Relaxed structures from a DFT study of a free-standing 0.24 nm thick (111) film of Au (Fm-3m); 1 atomic layer

They can include metastable forms, forms that only their symmetry keeps from distorting, and reference structures, such as a clean host or a free molecule. Many lattices were held, and may come from another functional.

A film (1 Au atom), relaxed in PBEsol:
1
Lattice="2.9184 0 0 1.4592 2.5274 0 0 0 15" pbc="T T F"
Au 0 0 7.5

A film (1 Au atom), relaxed in r2SCAN:
1
Lattice="2.9184 0 0 1.4592 2.5274 0 0 0 15" pbc="T T F"
Au 0 0 7.5
